Relaxed structures from a DFT study of an N vacancy near the interface of Si3N4 on the polar faces of GaN

They can include metastable forms and reference structures, such as a clean host or a free molecule. Learned potentials proposed many of the starting structures, and made any amorphous part.

A periodic cell (Ga150H42N291Si100, charge -1), relaxed in HSE06:
583
Lattice="11.0371 11.4701 0 -11.9201 11.4701 0 -0.2932 -0.2245 23.9293" pbc="T T T"
H -4.278 10.332 0.031
H 7.275 10.297 0.003
N 9.724 12.689 0.435
N 0.047 6.635 0.542
N -1.735 12.725 0.456
N -2.275 4.408 0.673
N 4.328 11.092 0.746
N -2.759 15.838 0.727
N 0.772 3.56 0.832
N 2.173 8.865 0.828
N -0.926 9.645 0.785
N -7.137 11.083 0.793
N 1.264 11.919 0.839
N -4.923 13.423 0.838
N 6.562 13.447 0.82
N -8.07 14.182 0.83
N 3.42 14.209 0.831
N 0.333 15.065 0.837
N -5.79 16.446 0.77
N 5.708 16.464 0.754
N -0.496 18.026 0.782
N 3.06 5.777 0.891
N -3.159 7.364 0.922
N -6.205 8.085 0.899
N 5.264 8.078 0.893
N -10.228 11.896 0.902
N 2.609 17.266 0.892
N 1.712 20.314 0.876
N -1.394 21.083 0.859
N -4.043 10.407 1.012
N 7.423 10.401 0.996
N -3.626 18.819 0.969
Ga 8.313 13.969 1.237
Ga -1.328 7.847 1.346
Ga -2.233 10.98 1.311
Ga 9.23 10.973 1.335
Ga -0.013 13.172 1.348
Ga -3.185 13.954 1.278
Ga 0.408 1.68 1.362
Ga -0.509 4.876 1.408
Ga 4.756 6.26 1.419
Ga 1.79 7.036 1.368
Ga 0.852 10.197 1.378
Ga 6.104 11.746 1.434
Ga -8.528 12.368 1.447
Ga 2.958 12.383 1.428
Ga -6.228 14.636 1.412
Ga 5.268 14.657 1.412
Ga 4.319 17.738 1.416
Ga 1.321 18.49 1.435
Ga 0.389 21.65 1.417
Ga 2.59 4.076 1.459
Ga -3.612 5.566 1.451
Ga -7.56 9.34 1.5
Ga 3.923 9.349 1.476
Ga -5.374 11.733 1.486
Ga 2.15 15.564 1.476
Ga -1.004 16.278 1.512
Ga -4.085 17.019 1.486
Ga -1.825 19.313 1.473
Ga -4.465 8.621 1.558
Ga 6.991 8.62 1.561
N 0.35 1.744 3.341
N -2.677 2.509 3.263
N -0.508 4.835 3.331
N -1.369 7.849 3.309
N -2.253 10.94 3.296
N 9.214 10.942 3.313
N -0.078 13.216 3.333
N -3.125 13.968 3.294
N 2.569 3.997 3.405
N -3.597 5.553 3.372
N 4.815 6.317 3.389
N 1.692 7.094 3.351
N -7.571 9.361 3.421
N 3.909 9.371 3.398
N 0.819 10.129 3.353
N -5.383 11.659 3.428
N 6.094 11.668 3.391
N -8.439 12.414 3.406
N 3.043 12.424 3.386
N -6.268 14.727 3.376
N 5.218 14.74 3.37
N 2.131 15.475 3.417
N -0.964 16.276 3.414
N -4.05 17.014 3.407
N 4.377 17.789 3.387
N 1.246 18.556 3.399
N -1.833 19.318 3.401
N 0.366 21.588 3.391
N -4.472 8.613 3.463
N 6.996 8.616 3.467
Ga 6.577 13.469 3.949
Ga 0.801 3.509 3.997
Ga -2.263 4.268 3.977
Ga 3.02 5.803 3.974
Ga -0.051 6.601 4.014
Ga -3.122 7.335 4.016
Ga 2.123 8.865 4.013
Ga -0.943 9.649 3.971
Ga -4.014 10.424 4.015
Ga 7.451 10.431 4.013
Ga 4.348 11.162 4.046
Ga -10.238 11.924 3.983
Ga 1.25 11.925 3.973
Ga -1.82 12.704 3.993
Ga 9.647 12.713 3.998
Ga -4.912 13.462 3.969
Ga -8.023 14.2 4.028
Ga 3.468 14.206 4.025
Ga 0.371 14.969 4.025
Ga -2.725 15.725 4.022
Ga -5.828 16.495 4.029
Ga 5.669 16.505 4.021
Ga 2.591 17.276 4
Ga 1.679 20.337 4.044
Ga -1.397 21.129 4.012
Ga -6.246 8.086 4.061
Ga 5.221 8.087 4.055
Ga -7.137 11.154 4.066
Ga -0.501 18.061 4.055
Ga -3.594 18.803 4.053
N -2.268 4.274 5.928
N 3.011 5.801 5.939
N -0.952 9.645 5.931
N 1.248 11.926 5.949
N -4.918 13.453 5.937
N 6.565 13.457 5.923
N -1.394 1.224 5.957
N 0.801 3.509 5.951
N -5.362 5.035 5.962
N -0.072 6.58 5.959
N -3.137 7.342 5.957
N -6.252 8.097 5.995
N 5.216 8.095 5.987
N -9.352 8.878 5.986
N 2.125 8.872 5.961
N -4.022 10.411 5.965
N 7.445 10.414 5.961
N -7.139 11.156 6.007
N 4.341 11.159 5.989
N -10.239 11.928 5.959
N -1.825 12.69 5.957
N -8.027 14.208 5.976
N 3.464 14.212 5.974
N 0.372 14.977 5.973
N -2.715 15.741 5.965
N -5.817 16.497 5.969
N 2.584 17.277 5.96
N -0.512 18.053 5.994
N -3.594 18.813 5.985
N -1.401 21.123 5.959
Ga 0.371 1.73 6.626
Ga -2.72 2.493 6.59
Ga 2.567 4.019 6.597
Ga -0.506 4.785 6.592
Ga -3.593 5.55 6.569
Ga -6.689 6.301 6.606
Ga 4.767 6.298 6.593
Ga 1.705 7.082 6.59
Ga -1.378 7.875 6.601
Ga -4.474 8.622 6.582
Ga 6.987 8.632 6.585
Ga -7.587 9.371 6.623
Ga 3.886 9.373 6.606
Ga 0.807 10.15 6.61
Ga -10.678 10.156 6.632
Ga -2.261 10.908 6.612
Ga 9.203 10.917 6.623
Ga -5.364 11.674 6.603
Ga 6.114 11.682 6.601
Ga -8.483 12.432 6.623
Ga 3.005 12.435 6.615
Ga -0.06 13.195 6.622
Ga -3.163 13.951 6.588
Ga -6.259 14.705 6.591
Ga 5.236 14.713 6.591
Ga 2.144 15.493 6.604
Ga -0.941 16.256 6.601
Ga -4.053 17.02 6.575
Ga 1.272 18.559 6.605
Ga -1.827 19.354 6.614
N -2.73 2.495 8.537
N -0.501 4.786 8.54
N -3.602 5.561 8.505
N 4.765 6.282 8.536
N 1.703 7.083 8.531
N -1.378 7.9 8.549
N -4.485 8.626 8.524
N 6.974 8.632 8.524
N 3.877 9.357 8.542
N -3.167 13.957 8.536
N -6.267 14.693 8.538
N 5.226 14.708 8.541
N -4.058 17.029 8.508
N 1.276 18.567 8.544
N 0.372 1.724 8.592
N 2.563 4.011 8.551
N -6.688 6.293 8.55
N -7.593 9.358 8.559
N -10.681 10.147 8.595
N 0.808 10.146 8.579
N -2.265 10.909 8.572
N 9.195 10.911 8.571
N -5.374 11.662 8.563
N 6.096 11.667 8.558
N -8.486 12.429 8.573
N 2.997 12.436 8.567
N -0.056 13.197 8.591
N 2.142 15.493 8.556
N -0.929 16.263 8.551
N -1.825 19.382 8.558
Ga -2.283 4.29 9.145
Ga -0.067 6.591 9.142
Ga -3.151 7.347 9.128
Ga -6.249 8.088 9.149
Ga 5.21 8.075 9.131
Ga -2.722 15.761 9.101
Ga -5.823 16.476 9.137
Ga -0.5 18.087 9.128
Ga -3.603 18.832 9.102
Ga -1.409 1.223 9.216
Ga 0.817 3.507 9.241
Ga -5.353 5.015 9.165
Ga 2.992 5.788 9.199
Ga -9.357 8.875 9.234
Ga 2.121 8.855 9.215
Ga -4.037 10.395 9.189
Ga 7.433 10.405 9.208
Ga -7.166 11.144 9.181
Ga 4.312 11.139 9.174
Ga -1.835 12.697 9.192
Ga -4.935 13.446 9.187
Ga 6.549 13.447 9.201
Ga -8.042 14.21 9.217
Ga 3.46 14.217 9.211
Ga 0.401 14.982 9.223
Ga 2.574 17.278 9.197
Ga -0.936 9.671 9.279
Ga -10.23 11.91 9.285
Ga 1.26 11.907 9.272
Ga -1.397 21.168 9.306
N -3.145 7.367 11.041
N -2.721 15.796 11.025
N -0.503 18.123 11.049
N -3.603 18.843 11.013
N -1.436 1.23 11.138
N -2.295 4.324 11.066
N -5.347 4.983 11.115
N 2.976 5.78 11.144
N -0.079 6.621 11.058
N 5.206 8.022 11.064
N -6.239 8.06 11.084
N -7.192 11.1 11.111
N 4.261 11.084 11.103
N -1.856 12.724 11.136
N -5.814 16.431 11.08
N 2.565 17.287 11.138
N 0.808 3.521 11.222
N 2.123 8.827 11.17
N -9.348 8.861 11.19
N -4.041 10.394 11.156
N 7.408 10.388 11.162
N -10.224 11.887 11.243
N 1.256 11.893 11.244
N -4.923 13.437 11.156
N 6.544 13.425 11.164
N -8.044 14.21 11.166
N 3.454 14.221 11.159
N 0.4 15.004 11.217
N -0.932 9.732 11.309
N -1.407 21.222 11.321
Ga -0.95 16.34 11.572
Ga -4.08 17.071 11.613
Ga -2.707 2.543 11.744
Ga -0.534 4.851 11.672
Ga -3.61 5.608 11.732
Ga 4.766 6.222 11.697
Ga -6.679 6.263 11.708
Ga -1.398 7.884 11.737
Ga -4.48 8.586 11.709
Ga 6.956 8.588 11.664
Ga 3.907 9.275 11.737
Ga -5.439 11.627 11.714
Ga 6.02 11.621 11.734
Ga -3.15 14.037 11.69
Ga -1.856 19.384 11.696
Ga 0.33 1.703 11.847
Ga 1.655 7.042 11.811
Ga -7.556 9.301 11.751
Ga -2.339 10.999 11.846
Ga -0.081 13.191 11.832
Ga -6.28 14.665 11.769
Ga 5.223 14.678 11.78
Ga 1.243 18.548 11.802
Ga 2.571 4.023 11.932
Ga -8.461 12.415 11.869
Ga 3.032 12.425 11.855
Ga 2.184 15.529 11.898
Ga -10.609 10.117 12.032
Ga 0.914 10.102 12.001
Ga 9.085 11.025 12.001
H 0.216 1.508 13.374
H -8.257 12.497 13.438
H 3.191 12.573 13.427
H -0.224 13.046 13.385
N 6.906 8.219 13.54
N -5.742 11.493 13.549
N -1.11 16.679 13.506
N -3.875 17.183 13.512
N -2.526 2.925 13.594
N -0.698 5.183 13.596
N -3.407 5.752 13.646
N 4.962 6.032 13.595
N -6.467 6.134 13.603
N -1.497 7.803 13.631
N -4.495 8.281 13.597
N 5.597 11.443 13.553
N -2.925 14.455 13.576
N -1.987 19.252 13.602
N 1.373 7.136 13.723
N -7.452 8.745 13.745
N 4.007 8.652 13.727
N 0.968 18.646 13.725
N 2.905 4.187 13.811
N 2.555 15.762 13.767
N -2.813 11.494 13.912
N 8.522 11.49 13.861
N -6.355 14.557 13.856
N 5.152 14.597 13.867
H -0.432 16.031 13.931
H -0.051 4.495 14.043
N -10.113 9.836 13.99
N 1.52 9.832 13.963
Si -2.726 16.087 13.962
Si -3.61 18.819 14.024
Si -2.334 4.547 14.113
H 4.252 9.581 14.104
H -7.219 9.671 14.136
H 6.133 14.818 14.078
H -5.397 14.854 14.059
Si -3.088 7.391 14.156
Si -5.999 7.645 14.196
Si 5.42 7.554 14.165
Si -0.651 18.322 14.168
Si -0.235 6.809 14.261
Si -7.423 16.039 14.35
Si 4.161 16.13 14.344
H 0.018 14.196 14.448
Si 2.333 8.344 14.478
H -2.081 10.992 14.469
Si 1.89 19.914 14.493
H 0.425 2.53 14.592
Si 6.979 11.148 14.558
Si -4.439 11.189 14.602
Si -6.245 12.792 14.626
Si 5.192 12.775 14.597
Si 8.418 13.078 14.701
Si -3.006 13.18 14.685
N 0.472 3.393 15.139
N 0.14 14.962 15.117
Si 0.886 10.66 15.249
Si 1.793 15.413 15.231
Si 2.125 3.789 15.29
N 6.803 12.793 15.295
N -4.563 12.868 15.266
Si -10.656 10.66 15.353
H -2.002 21.568 15.416
N 1.075 12.341 15.509
N -10.743 12.359 15.501
N -0.818 10.741 15.688
N -2.282 4.317 15.777
N 2.949 14.236 15.828
N -2.659 16.17 15.76
N -3.593 18.996 15.765
N 5.615 7.589 15.87
N -5.794 7.684 15.906
N -3.001 7.822 15.863
N 6.591 10.088 15.852
N -4.74 10.196 15.924
N 4.189 11.928 15.888
N -7.107 11.98 15.914
N -1.802 13.446 15.93
N -8.682 14.018 15.867
N -0.823 18.079 15.882
N -1.468 1.763 16.032
N -0.377 6.777 16.011
H -3.519 15.745 16.115
N -7.264 16.142 16.071
N 4.322 16.317 16.081
N -1.289 21.908 16.052
Si -0.904 3.393 16.203
N 2.738 8.04 16.166
N -8.713 8.211 16.19
Si -1.23 15.046 16.161
Si -0.528 12.359 16.31
Si 2.588 12.681 16.279
N 1.606 16.77 16.342
H -2.4 5.113 16.386
N 1.955 5.196 16.388
Si 7 8.482 16.381
Si -4.41 8.592 16.444
Si -9.132 12.425 16.376
Si -2.42 17.996 16.448
Si -0.224 0.688 16.501
N -9.498 10.691 16.598
Si 5.255 10.817 16.846
Si -1.647 7.585 16.894
Si 4.32 7.895 16.879
Si -7.121 8.012 16.881
N 1.285 10.09 16.886
Si -6.064 10.933 16.873
H 5.987 13.496 17.016
Si -7.5 14.638 16.962
Si 4.131 14.817 16.955
Si 0.51 5.719 17.139
H -5.527 13.516 17.079
Si 0.169 17.275 17.073
Si 3.454 5.309 17.193
Si 3.071 16.88 17.189
Si -0.368 10.253 17.294
Si -8.781 9.544 17.499
N 4.221 9.549 17.485
N -7.032 9.627 17.5
N -0.41 4.204 17.617
Si 2.486 9.176 17.572
N -0.785 15.768 17.6
N -6.236 13.819 17.744
N 5.279 13.833 17.68
H -4.643 6.103 17.885
N -1.151 8.945 17.924
N 2.141 12.896 17.922
H -4.991 17.505 17.897
N -0.572 11.844 18.009
N -9.375 12.836 18.017
N -2.042 6.454 18.102
N 4.067 6.647 18.065
N 7.072 8.735 18.076
N 6.31 11.549 18.08
N -2.448 18.038 18.126
N 3.547 18.245 18.102
Si -1.451 21.525 18.096
N -0.005 0.346 18.186
N 3.489 3.952 18.213
N -4.309 8.785 18.159
N -4.967 11.629 18.18
N 3.114 15.493 18.175
H 1.627 12.144 18.354
N 0.293 18.361 18.4
H -9.858 12.096 18.509
N 0.647 6.748 18.564
Si 7.364 10.37 18.726
Si -3.505 6.022 18.821
H 8.314 13.674 18.754
Si -4.034 10.383 18.875
H -3.137 13.741 18.916
Si 2.254 14.264 18.945
Si -3.883 17.503 18.874
N 8.962 10.817 18.96
Si -9.266 14.193 18.993
Si -1.374 3.918 19.067
N -9.265 9.129 19.127
Si -5.962 12.743 19.146
Si 5.468 12.733 19.086
Si -1.725 15.451 19.102
N -1.819 2.27 19.207
N -2.154 13.769 19.158
N -3.084 4.457 19.341
N 2.12 8.859 19.318
Si -1.175 18.191 19.288
Si -1.135 0.73 19.432
Si -0.857 6.531 19.365
N -3.469 15.94 19.403
Si 1.565 18.89 19.44
N -2.433 10.71 19.515
Si -1.5 12.205 19.45
Si -1.315 9.322 19.637
Si -4.904 8.144 19.712
Si 6.572 8.166 19.672
Si 4.314 6.274 19.791
Si 3.939 17.73 19.819
Si 1.641 7.261 19.923
N 4.555 11.422 19.938
N 1.292 3.003 20.026
N -6.861 11.424 19.966
N 0.891 14.599 19.991
N -0.844 16.628 20.001
N -0.502 5.007 20.086
N 3.396 13.791 20.113
N 2.22 17.316 20.118
N 4.969 7.926 20.224
N 6.717 9.795 20.246
N -8.11 13.753 20.17
N -6.444 16.382 20.17
N 5.061 16.367 20.152
N -4.263 18.45 20.241
N 2.607 5.862 20.273
N -3.916 6.888 20.273
N -1.514 7.795 20.311
N -6.505 7.919 20.256
N -4.748 9.768 20.326
N 5.993 13.933 20.324
N -5.485 13.958 20.349
Si -4.313 4.026 20.42
Si -4.777 15.516 20.444
N 1.724 11.834 20.514
N -1.656 19.241 20.533
Si 1.153 4.64 20.633
N 0.019 9.923 20.589
Si 1.756 10.093 20.561
N -9.743 11.678 20.565
Si 0.757 16.281 20.626
Si -7.001 14.829 20.747
Si 4.507 14.833 20.736
Si -6.555 9.806 20.826
Si 4.833 9.762 20.755
Si -9.619 9.893 20.823
Si -8.124 12.165 20.803
Si 3.361 12.228 20.791
Si 1.158 1.498 21.073
H -0.335 10.734 21.108
Si 0.738 13.148 21.061
N 1.123 19.323 21.089
N -0.485 0.854 21.153
N -0.865 12.451 21.164
Si -2.71 7.394 21.47
H 0.202 8.223 21.511
Si -3.115 18.901 21.471
N 0.744 7.361 21.556
N 3.187 9.908 21.636
N -8.106 9.886 21.722
H 1.702 18.793 21.726
Si -0.459 19.669 21.678
N -0.055 21.289 21.791
H -0.678 22.086 21.79
Si -4.089 10.128 21.92
Si 7.326 10.117 21.858
N -3.458 11.795 22.135
N 7.961 11.777 22.059
N -4.074 4.279 22.163
H 7.132 12.364 22.171
N -4.57 15.727 22.19
N 0.808 4.82 22.339
N -3.158 8.777 22.327
N 8.3 8.804 22.308
N 5.585 10.163 22.348
N -1.893 6.027 22.358
N -5.783 10.219 22.434
N -7.395 15.107 22.406
N 4.127 15.12 22.393
N 0.298 16.495 22.361
Si -1.643 1.248 22.486
N -1.326 3.022 22.517
H -5.922 6.121 22.546
H -4.277 12.308 22.474
N -7.79 12.405 22.485
N 3.658 12.431 22.468
Si -2.045 12.773 22.52
N 1.277 13.892 22.532
N -1.761 14.556 22.532
N -2.492 17.473 22.478
N 1.688 2.258 22.554
H 5.514 6.113 22.571
Si -0.129 6.23 22.643
Si -2.469 4.391 22.826
Si 4.101 10.841 22.922
Si -2.99 15.841 22.883
Si -6.134 16.18 22.945
Si 5.398 16.191 22.931
Si -0.826 17.764 22.942
Si 0.408 3.33 23.035
Si -7.29 10.857 22.976
Si -8.475 13.859 23.031
Si 3.025 13.911 23.037
Si -0.03 14.946 23.038
H 1.931 8.632 23.737
H -1.311 9.394 23.697
H -3.496 7.294 23.842
H -6.459 7.915 23.811
H 5.015 7.896 23.805
H 1.458 20.152 23.79
H -1.762 20.825 23.772
H -3.919 18.707 23.884
